Relaxed structures: Im-3m Mo(110) on R-3m Bi(0001)

10 cells of Mo(110) on 4 of Bi(0001), with [1-10] along [1-210]; the film is strained by +1.6% and −0.5% in the plane and −0.4% along its normal. The learned potential PET-MAD placed the film on the substrate, for up to three pairs of terminations. DFT then relaxed up to 6 Å on each side of the interface, with the rest of the substrate held and the rest of the film rigid, and the same atoms of each slab alone.

The interface (Bi24Mo60), relaxed in r2SCAN+rVV10:
84
Lattice="4.5237 0 0 0 15.6705 0 0 0 38.4" pbc="T T F"
Bi 4.518 2.616 7.408
Bi 2.256 6.534 7.408
Bi 4.518 10.451 7.408
Bi 2.256 14.369 7.408
Bi 4.516 0.007 9.009
Bi 2.254 3.924 9.009
Bi 4.516 7.842 9.009
Bi 2.254 11.76 9.009
Bi 2.259 1.305 11.555
Bi 4.521 5.223 11.555
Bi 2.259 9.14 11.555
Bi 4.521 13.058 11.555
Bi 4.512 2.602 13.197
Bi 2.259 6.539 13.188
Bi 0.001 10.45 13.172
Bi 2.212 14.39 13.204
Bi 0.084 15.46 15.473
Bi 3.582 12.561 15.575
Bi 0.885 2.788 17.582
Bi 3.126 4.944 17.575
Bi 0.527 7.464 17.576
Bi 2.763 9.615 17.591
Bi 2.344 15.607 17.742
Bi 1.296 12.471 17.771
Mo 1.782 1.522 20.1
Mo 4.027 3.094 20.074
Mo 1.774 4.631 20.074
Mo 4.087 6.207 20.078
Mo 1.876 7.792 20.077
Mo 4.149 9.322 20.076
Mo 1.875 10.894 20.112
Mo 4.089 12.481 20.141
Mo 1.826 14.05 20.133
Mo 4.089 15.608 20.128
Mo 4.062 1.504 22.254
Mo 1.782 3.08 22.259
Mo 4.052 4.641 22.259
Mo 1.827 6.209 22.26
Mo 4.126 7.778 22.261
Mo 1.873 9.339 22.265
Mo 4.117 10.915 22.259
Mo 1.832 12.477 22.287
Mo 4.089 14.044 22.264
Mo 1.825 15.615 22.283
Mo 1.812 1.511 24.476
Mo 4.071 3.08 24.475
Mo 1.814 4.642 24.47
Mo 4.089 6.209 24.475
Mo 1.841 7.775 24.471
Mo 4.107 9.338 24.478
Mo 1.842 10.907 24.478
Mo 4.096 12.475 24.482
Mo 1.827 14.045 24.477
Mo 4.083 15.616 24.48
Mo 4.09 1.508 26.685
Mo 1.828 3.076 26.685
Mo 4.09 4.643 26.685
Mo 1.828 6.21 26.685
Mo 4.09 7.777 26.685
Mo 1.828 9.344 26.685
Mo 4.09 10.911 26.685
Mo 1.828 12.478 26.685
Mo 4.09 14.045 26.685
Mo 1.828 15.612 26.685
Mo 1.829 1.505 28.906
Mo 4.09 3.072 28.906
Mo 1.829 4.639 28.906
Mo 4.09 6.206 28.906
Mo 1.829 7.773 28.906
Mo 4.09 9.341 28.906
Mo 1.829 10.908 28.906
Mo 4.09 12.475 28.906
Mo 1.829 14.042 28.906
Mo 4.09 15.609 28.906
Mo 4.088 1.508 31.004
Mo 1.826 3.075 31.004
Mo 4.088 4.642 31.004
Mo 1.826 6.209 31.004
Mo 4.088 7.776 31.004
Mo 1.826 9.343 31.004
Mo 4.088 10.91 31.004
Mo 1.826 12.477 31.004
Mo 4.088 14.044 31.004
Mo 1.826 15.611 31.004

The strained slab of Im-3m Mo(110) alone (Mo60), relaxed in r2SCAN+rVV10:
60
Lattice="4.5237 0 0 0 15.6705 0 0 0 24" pbc="T T F"
Mo 1.834 1.507 6.581
Mo 4.096 3.074 6.581
Mo 1.834 4.641 6.581
Mo 4.096 6.208 6.581
Mo 1.834 7.775 6.581
Mo 4.096 9.342 6.581
Mo 1.834 10.909 6.581
Mo 4.096 12.476 6.581
Mo 1.834 14.043 6.581
Mo 4.096 15.61 6.581
Mo 4.099 1.507 8.68
Mo 1.837 3.074 8.68
Mo 4.099 4.641 8.68
Mo 1.837 6.208 8.68
Mo 4.099 7.775 8.68
Mo 1.837 9.342 8.68
Mo 4.099 10.909 8.68
Mo 1.837 12.476 8.68
Mo 4.099 14.043 8.68
Mo 1.837 15.611 8.68
Mo 1.836 1.509 10.905
Mo 4.098 3.076 10.905
Mo 1.836 4.643 10.905
Mo 4.098 6.21 10.905
Mo 1.836 7.777 10.905
Mo 4.098 9.344 10.905
Mo 1.836 10.911 10.905
Mo 4.098 12.479 10.905
Mo 1.836 14.045 10.905
Mo 4.098 15.613 10.905
Mo 4.098 1.51 13.1
Mo 1.836 3.078 13.1
Mo 4.098 4.645 13.1
Mo 1.836 6.212 13.1
Mo 4.098 7.779 13.1
Mo 1.836 9.346 13.1
Mo 4.098 10.913 13.1
Mo 1.836 12.48 13.1
Mo 4.098 14.047 13.1
Mo 1.836 15.614 13.1
Mo 1.837 1.507 15.32
Mo 4.099 3.074 15.32
Mo 1.837 4.641 15.32
Mo 4.099 6.208 15.32
Mo 1.837 7.775 15.32
Mo 4.099 9.342 15.32
Mo 1.837 10.909 15.32
Mo 4.099 12.477 15.32
Mo 1.837 14.044 15.32
Mo 4.099 15.611 15.32
Mo 4.096 1.51 17.419
Mo 1.834 3.077 17.419
Mo 4.096 4.644 17.419
Mo 1.834 6.211 17.419
Mo 4.096 7.778 17.419
Mo 1.834 9.345 17.419
Mo 4.096 10.912 17.419
Mo 1.834 12.479 17.419
Mo 4.096 14.046 17.419
Mo 1.834 15.613 17.419
